Relaxed surfaces of Zr3NOSn2 (P2/m)

Miller indices refer to the conventional cell with roughly a = 5.7 Å, b = 3.3 Å, c = 12.5 Å, beta = 98.7°. A slab's termination, or an adsorbate's site, needn't be the most stable one. Unless it was free, the lattice is the bulk crystal's, which may come from another functional.

A (001) slab (2 N, 2 O, 4 Sn and 6 Zr atoms), relaxed in RPBE:
14
Lattice="3.3236 0 0 0 5.7423 0 0 0 25.0449" pbc="T T F"
Sn 1.662 2.851 7.33
Sn 0 5.74 7.307
Zr 1.662 0.986 9.941
Zr 0 3.774 9.883
N 0 1.914 11.218
O 1.662 4.771 11.252
Zr 0 0 12.522
Zr 1.662 2.871 12.522
O 1.662 0.972 13.793
N 0 3.828 13.827
Zr 1.662 4.756 15.104
Zr 0 1.968 15.162
Sn 0 0.002 17.738
Sn 1.662 2.891 17.715

A (001) slab with H added as an adsorbate (1 H, 4 N, 4 O, 8 Sn and 12 Zr atoms), relaxed in RPBE with the first 16 atoms held:
29
Lattice="3.3236 5.7423 0 -3.3236 5.7423 0 0 0 25.0449" pbc="T T F"
Sn 0 5.74 6.057
Sn -1.662 8.593 6.08
Sn 1.662 8.593 6.08
Sn 0 11.483 6.057
Zr 0 3.774 8.633
Zr 0 9.517 8.633
Zr -1.662 6.728 8.691
Zr 1.662 6.728 8.691
N 0 1.914 9.968
O -1.662 4.771 10.002
O 1.662 4.771 10.002
N 0 7.656 9.968
Zr 0 0 11.272
Zr -1.662 2.871 11.272
Zr 1.662 2.871 11.272
Zr 0 5.742 11.272
O -1.612 6.697 12.547
O 1.612 6.697 12.547
N 0 3.85 12.581
N 0 9.566 12.574
Zr 0 1.951 13.86
Zr -1.672 4.734 13.899
Zr 1.672 4.734 13.899
Zr 0 7.722 13.97
Sn 0.001 5.752 16.299
Sn -1.638 2.866 16.462
Sn 1.639 2.867 16.462
Sn 0 11.471 16.461
H -0.001 5.752 18.026

A (001) slab with H added as an adsorbate (1 H, 4 N, 4 O, 8 Sn and 12 Zr atoms), relaxed in RPBE with the first 16 atoms held:
29
Lattice="3.3236 5.7423 0 -3.3236 5.7423 0 0 0 25.0449" pbc="T T F"
Sn 0 5.74 6.057
Sn -1.662 8.593 6.08
Sn 1.662 8.593 6.08
Sn 0 11.483 6.057
Zr 0 3.774 8.633
Zr 0 9.517 8.633
Zr -1.662 6.728 8.691
Zr 1.662 6.728 8.691
N 0 1.914 9.968
O -1.662 4.771 10.002
O 1.662 4.771 10.002
N 0 7.656 9.968
Zr 0 0 11.272
Zr -1.662 2.871 11.272
Zr 1.662 2.871 11.272
Zr 0 5.742 11.272
O -1.662 6.687 12.538
N -0.011 3.837 12.574
O 1.662 6.718 12.55
N 0.011 9.579 12.574
Zr -0.001 1.964 13.921
Zr -1.662 4.75 13.928
Zr 1.662 4.758 13.871
Zr 0.001 7.706 13.921
H -1.662 4.805 15.862
Sn 1.662 2.885 16.414
Sn 1.662 8.508 16.495
Sn 0.067 5.797 16.589
Sn 3.257 5.797 16.589

A (001) slab with H added as an adsorbate (1 H, 4 N, 4 O, 8 Sn and 12 Zr atoms), relaxed in RPBE with the first 16 atoms held:
29
Lattice="3.3236 5.7423 0 -3.3236 5.7423 0 0 0 25.0449" pbc="T T F"
Sn 0 5.74 6.057
Sn -1.662 8.593 6.08
Sn 1.662 8.593 6.08
Sn 0 11.483 6.057
Zr 0 3.774 8.633
Zr 0 9.517 8.633
Zr -1.662 6.728 8.691
Zr 1.662 6.728 8.691
N 0 1.914 9.968
O -1.662 4.771 10.002
O 1.662 4.771 10.002
N 0 7.656 9.968
Zr 0 0 11.272
Zr -1.662 2.871 11.272
Zr 1.662 2.871 11.272
Zr 0 5.742 11.272
O -1.662 6.71 12.454
N -0.026 3.805 12.603
O 1.662 6.748 12.564
N 0.026 9.547 12.603
Zr -1.662 4.773 13.901
Zr 1.662 4.752 13.865
Zr 0.045 1.936 13.958
Zr -0.045 7.678 13.958
H -1.662 6.679 14.852
Sn -1.662 2.876 16.44
Sn 1.662 2.97 16.538
Sn 0.079 5.719 16.625
Sn 3.245 5.719 16.625

A (001) slab (4 N, 4 O, 8 Sn and 12 Zr atoms), relaxed in RPBE with the first 16 atoms held:
28
Lattice="3.3236 5.7423 0 -3.3236 5.7423 0 0 0 25.0449" pbc="T T F"
Sn 0 5.74 6.057
Sn -1.662 8.593 6.08
Sn 1.662 8.593 6.08
Sn 0 11.483 6.057
Zr 0 3.774 8.633
Zr 0 9.517 8.633
Zr -1.662 6.728 8.691
Zr 1.662 6.728 8.691
N 0 1.914 9.968
O -1.662 4.771 10.002
O 1.662 4.771 10.002
N 0 7.656 9.968
Zr 0 0 11.272
Zr -1.662 2.871 11.272
Zr 1.662 2.871 11.272
Zr 0 5.742 11.272
O -1.651 6.717 12.545
O 1.651 6.717 12.546
N 0 3.827 12.587
N 0 9.563 12.583
Zr 0 1.962 13.922
Zr -1.663 4.753 13.856
Zr 1.663 4.754 13.857
Zr 0 7.707 13.928
Sn -1.657 2.889 16.465
Sn 1.658 2.89 16.465
Sn 0 5.731 16.469
Sn 0 11.478 16.492
